Relaxed crystal structures

Al2WO5 (P4/mmm), relaxed in r2SCAN:
{"group": "P4/mmm", "cell": {"a": 3.487, "c": 7.343}, "sites": [["Al", "2g", 0, 0, 0.2724], ["W", "1c", 0.5, 0.5, 0], ["O", "1b", 0, 0, 0.5], ["O", "4i", 0, 0.5, 0.1703]]}

Al2WO5 (Pnnm), relaxed in r2SCAN:
{"group": "Pnnm", "cell": {"a": 7.94, "b": 8.499, "c": 5.596}, "sites": [["W", "4e", 0, 0, 0.2141], ["Al", "4g", 0.3667, 0.1122, 0.5], ["Al", "4g", 0.2427, 0.2471, 0], ["O", "4g", 0.3955, 0.3356, 0.5], ["O", "4g", 0.4262, 0.36, 0], ["O", "4g", 0.0946, 0.3963, 0], ["O", "8h", 0.2236, 0.1161, 0.2449]]}

Al2WO5 (P-1), relaxed in r2SCAN:
{"group": "P-1", "cell": {"a": 7.676, "b": 8.158, "c": 5.572, "alpha": 89.82, "beta": 99.27, "gamma": 105.46}, "sites": [["W", "2i", 0.3232, 0.7109, 0.4933], ["W", "2i", 0.3162, 0.7083, 0.9249], ["Al", "2i", 0.0918, 0.3849, 0.6504], ["Al", "2i", 0.0979, 0.9149, 0.1599], ["Al", "2i", 0.2797, 0.0731, 0.7033], ["Al", "2i", 0.2548, 0.3252, 0.1921], ["O", "2i", 0.0872, 0.1344, 0.1276], ["O", "2i", 0.1207, 0.6841, 0.1819], ["O", "2i", 0.2554, 0.4586, 0.9416], ["O", "2i", 0.2756, 0.9341, 0.9492], ["O", "2i", 0.0971, 0.1652, 0.6635], ["O", "2i", 0.0905, 0.6268, 0.641], ["O", "2i", 0.2723, 0.4576, 0.4512], ["O", "2i", 0.2772, 0.94, 0.4521], ["O", "2i", 0.4622, 0.2591, 0.2351], ["O", "2i", 0.4954, 0.2335, 0.7536]]}

Al2WO5 (Pnnm), relaxed in r2SCAN:
{"group": "Pnnm", "cell": {"a": 8.074, "b": 8.112, "c": 5.799}, "sites": [["W", "4e", 0, 0, 0.2103], ["Al", "4g", 0.147, 0.3534, 0], ["Al", "4g", 0.121, 0.3332, 0.5], ["O", "4g", 0.3572, 0.4213, 0], ["O", "4g", 0.3289, 0.4036, 0.5], ["O", "2c", 0, 0.5, 0], ["O", "2d", 0, 0.5, 0.5], ["O", "8h", 0.1157, 0.2173, 0.2406]]}

Al2WO5 (C2/m), relaxed in r2SCAN:
{"group": "C2/m", "cell": {"a": 11.784, "b": 8.78, "c": 10.145, "beta": 91.51}, "sites": [["W", "8j", 0.2362, 0.1429, 0.3817], ["W", "4i", 0.7329, 0, 0.3972], ["Al", "4i", 0.3274, 0, 0.0929], ["Al", "8j", 0.322, 0.3344, 0.1015], ["Al", "4i", 0.054, 0, 0.1528], ["Al", "8j", 0.0616, 0.3336, 0.1643], ["O", "4i", 0.1622, 0, 0.0313], ["O", "8j", 0.1645, 0.3338, 0.035], ["O", "4i", 0.4824, 0, 0.1393], ["O", "8j", 0.4789, 0.33, 0.138], ["O", "8j", 0.2976, 0.162, 0.2045], ["O", "4i", 0.7986, 0, 0.2104], ["O", "4i", 0.1162, 0, 0.3127], ["O", "8j", 0.1317, 0.3323, 0.3193], ["O", "4i", 0.3639, 0, 0.434], ["O", "8j", 0.3364, 0.3252, 0.4408]]}

Al2WO5 (P21/c), relaxed in r2SCAN:
{"group": "P2_1/c", "cell": {"a": 23.335, "b": 4.882, "c": 5.331, "beta": 92.94}, "sites": [["Al", "4e", 0.0441, 0.5001, 0.197], ["Al", "4e", 0.1018, -0.0003, 0.2677], ["Al", "4e", 0.1903, -0.0003, 0.6608], ["Al", "4e", 0.2472, 0.4995, 0.7307], ["W", "4e", 0.3487, 0.5106, 0.102], ["W", "4e", 0.4433, 0.4906, 0.331], ["O", "4e", 0.0284, 0.6528, 0.8369], ["O", "4e", 0.073, 0.194, 0.9823], ["O", "4e", 0.1176, 0.6525, 0.127], ["O", "4e", 0.1744, 0.1541, 0.3015], ["O", "4e", 0.2183, 0.6954, 0.4468], ["O", "4e", 0.2645, 0.1596, 0.5881], ["O", "4e", 0.3183, 0.661, 0.7651], ["O", "4e", 0.3697, 0.3105, 0.4156], ["O", "4e", 0.4214, 0.6905, 0.0189], ["O", "4e", 0.476, 0.3286, 0.6615]]}

Al2WO5 (P21/c), relaxed in r2SCAN:
{"group": "P2_1/c", "cell": {"a": 12.067, "b": 4.884, "c": 5.326, "beta": 105.45}, "sites": [["Al", "4e", 0.089, 0.4997, 0.24], ["Al", "4e", 0.2028, -0.0008, 0.3659], ["W", "4e", 0.4062, 0.0112, 0.8379], ["O", "4e", 0.0569, 0.6539, 0.8655], ["O", "4e", 0.1451, 0.1953, 0.0536], ["O", "4e", 0.2375, 0.659, 0.2407], ["O", "4e", 0.3457, 0.1598, 0.4701], ["O", "4e", 0.4465, 0.8151, 0.1751]]}

Al2WO5 (C2), relaxed in r2SCAN:
{"group": "C2", "cell": {"a": 59.511, "b": 4.851, "c": 5.285, "beta": 95.36}, "sites": [["Al", "4c", 0.0115, -0.0017, 0.292], ["Al", "4c", 0.0115, 0.4988, 0.7919], ["Al", "4c", 0.0462, -0.0013, 0.7004], ["Al", "4c", 0.0462, 0.4981, 0.1998], ["Al", "4c", 0.0692, 0.4982, 0.7831], ["Al", "4c", 0.0692, -0.0015, 0.285], ["Al", "4c", 0.1039, 0.4975, 0.1902], ["Al", "4c", 0.1041, -0.001, 0.6939], ["Al", "4c", 0.1268, -0.0018, 0.281], ["Al", "4c", 0.1267, 0.5, 0.7705], ["W", "4c", 0.1687, 0.0108, 0.6683], ["W", "4c", 0.2043, 1.0216, 0.9512], ["W", "4c", 0.2533, 0.0044, 0.2521], ["W", "4c", 0.2117, 0.5259, 0.4653], ["W", "4c", 0.1651, 0.4935, 0.1649], ["O", "2a", 0, 0.1925, 0], ["O", "2b", 0, 0.3046, 0.5], ["O", "4c", 0.0176, 0.6515, 0.1525], ["O", "4c", 0.0176, 0.8456, 0.6527], ["O", "4c", 0.0401, 0.1514, 0.3394], ["O", "4c", 0.0401, 0.3457, 0.8392], ["O", "4c", 0.0577, 0.6923, 0.4919], ["O", "4c", 0.0578, 0.8045, -0.0078], ["O", "4c", 0.0754, 0.1511, 0.6447], ["O", "4c", 0.0753, 0.3455, 0.144], ["O", "4c", 0.0978, 0.6524, 0.8294], ["O", "4c", 0.0978, 0.8434, 0.3338], ["O", "4c", 0.1152, 0.1929, -0.0144], ["O", "4c", 0.1151, 0.3025, 0.4835], ["O", "4c", 0.1328, 0.6595, 0.131], ["O", "4c", 0.1343, 0.838, 0.6315], ["O", "4c", 0.1549, 0.1587, 0.3268], ["O", "4c", 0.1545, 0.3379, 0.8209], ["O", "4c", 0.1756, 0.8147, 0.994], ["O", "4c", 0.1794, 0.6918, 0.4798], ["O", "4c", 0.1974, 0.2129, 0.6259], ["O", "4c", 0.1965, 0.3421, 0.1496], ["O", "4c", 0.2211, 0.8397, 0.2692], ["O", "4c", 0.2181, 0.7125, 0.794], ["O", "4c", 0.2366, 0.1893, 0.9399], ["O", "4c", 0.24, 0.3163, 0.42]]}

Al2WO5 (P-1), relaxed in r2SCAN:
{"group": "P-1", "cell": {"a": 6.117, "b": 5.775, "c": 10.206, "alpha": 90.14, "beta": 90.45, "gamma": 76.43}, "sites": [["W", "2i", 0.963, 0.1045, 0.3862], ["W", "2i", 0.9603, 0.6728, 0.379], ["Al", "2i", 0.1496, 0.8385, 0.0945], ["Al", "2i", 0.1438, 0.3381, 0.0988], ["Al", "2i", 0.6063, 0.9749, 0.155], ["Al", "2i", 0.6217, 0.4705, 0.1646], ["O", "2i", 0.8244, 0.9188, 0.0336], ["O", "2i", 0.8303, 0.4172, 0.0348], ["O", "2i", 0.4569, 0.757, 0.1343], ["O", "2i", 0.4532, 0.2671, 0.1382], ["O", "2i", 0.091, 0.0973, 0.2048], ["O", "2i", 0.0928, 0.6071, 0.2066], ["O", "2i", 0.725, 0.9453, 0.3121], ["O", "2i", 0.765, 0.4402, 0.3153], ["O", "2i", 0.2167, 0.8161, 0.4431], ["O", "2i", 0.155, 0.3415, 0.4427]]}

Al2WO5 (P-1), relaxed in r2SCAN:
{"group": "P-1", "cell": {"a": 10.496, "b": 5.692, "c": 11.474, "alpha": 90.06, "beta": 80.69, "gamma": 89.74}, "sites": [["W", "2i", 0.0005, 0.2143, -0.0001], ["W", "2i", -0.0021, 0.2193, 0.5018], ["W", "2i", 0.3282, 0.0384, 0.4096], ["W", "2i", 0.3204, 0.4716, 0.4106], ["Al", "2i", 0.6246, 0.2529, 0.3249], ["Al", "2i", 0.6151, 0.7486, 0.3111], ["Al", "2i", 0.6928, 0.003, 0.0815], ["Al", "2i", 0.6981, 0.4976, 0.081], ["Al", "2i", 0.4108, 0.2519, 0.1325], ["Al", "2i", 0.4001, 0.7502, 0.1454], ["Al", "2i", 0.8979, 0.0003, 0.2713], ["Al", "2i", 0.9074, 0.4998, 0.2598], ["O", "2i", 0.5789, 0.2519, 0.1451], ["O", "2i", 0.5747, 0.75, 0.1497], ["O", "2i", 0.7353, 0.0017, 0.2505], ["O", "2i", 0.7383, 0.4983, 0.2486], ["O", "2i", 0.5115, 0.0076, 0.3555], ["O", "2i", 0.5081, 0.4955, 0.3561], ["O", "2i", 0.8098, 0.2448, 0.0406], ["O", "2i", 0.8072, 0.7552, 0.0423], ["O", "2i", 0.3142, 0.2547, 0.2711], ["O", "2i", 0.319, 0.7521, 0.2916], ["O", "2i", 0.005, 0.0007, 0.1391], ["O", "2i", -0.0009, 0.4998, 0.1185], ["O", "2i", 0.6711, 0.248, 0.4744], ["O", "2i", 0.6733, 0.7461, 0.4537], ["O", "2i", 0.629, 0.0028, 0.9373], ["O", "2i", 0.6314, 0.4952, 0.9379], ["O", "2i", 0.9347, 0.2528, 0.3432], ["O", "2i", 0.9385, 0.7476, 0.3411], ["O", "2i", 0.1423, 0.0062, 0.4364], ["O", "2i", 0.1241, 0.4928, 0.4466]]}

Al2WO5 (P-1), relaxed in HSE06:
{"group": "P-1", "cell": {"a": 6.127, "b": 5.763, "c": 10.194, "alpha": 90.13, "beta": 90.89, "gamma": 76.48}, "sites": [["W", "2i", 0.9652, 0.1034, 0.3863], ["W", "2i", 0.9628, 0.6726, 0.3787], ["Al", "2i", 0.1505, 0.8383, 0.095], ["Al", "2i", 0.1446, 0.3377, 0.0993], ["Al", "2i", 0.6082, 0.9745, 0.1539], ["Al", "2i", 0.624, 0.4699, 0.1637], ["O", "2i", 0.8249, 0.9187, 0.033], ["O", "2i", 0.8312, 0.4169, 0.0343], ["O", "2i", 0.4586, 0.7565, 0.134], ["O", "2i", 0.4549, 0.2668, 0.138], ["O", "2i", 0.0936, 0.0964, 0.2055], ["O", "2i", 0.0955, 0.6065, 0.2075], ["O", "2i", 0.7297, 0.9445, 0.3109], ["O", "2i", 0.7698, 0.439, 0.3141], ["O", "2i", 0.2155, 0.8174, 0.4452], ["O", "2i", 0.154, 0.3415, 0.4447]]}

Al2WO5 (P21/c), relaxed in HSE06:
{"group": "P2_1/c", "cell": {"a": 23.238, "b": 4.876, "c": 5.331, "beta": 93.07}, "sites": [["Al", "4e", 0.0443, 0.5, 0.1972], ["Al", "4e", 0.102, -0.0003, 0.2689], ["Al", "4e", 0.1908, -0.0001, 0.6624], ["Al", "4e", 0.2476, 0.4999, 0.7331], ["W", "4e", 0.3495, 0.5108, 0.1048], ["W", "4e", 0.443, 0.4903, 0.3307], ["O", "4e", 0.0284, 0.6528, 0.8373], ["O", "4e", 0.0732, 0.1943, 0.9831], ["O", "4e", 0.1178, 0.6524, 0.1282], ["O", "4e", 0.1748, 0.1541, 0.3033], ["O", "4e", 0.2188, 0.6957, 0.4489], ["O", "4e", 0.2651, 0.1595, 0.5912], ["O", "4e", 0.3191, 0.6621, 0.7685], ["O", "4e", 0.3698, 0.3131, 0.4194], ["O", "4e", 0.422, 0.6881, 0.0175], ["O", "4e", 0.4757, 0.3269, 0.6604]]}
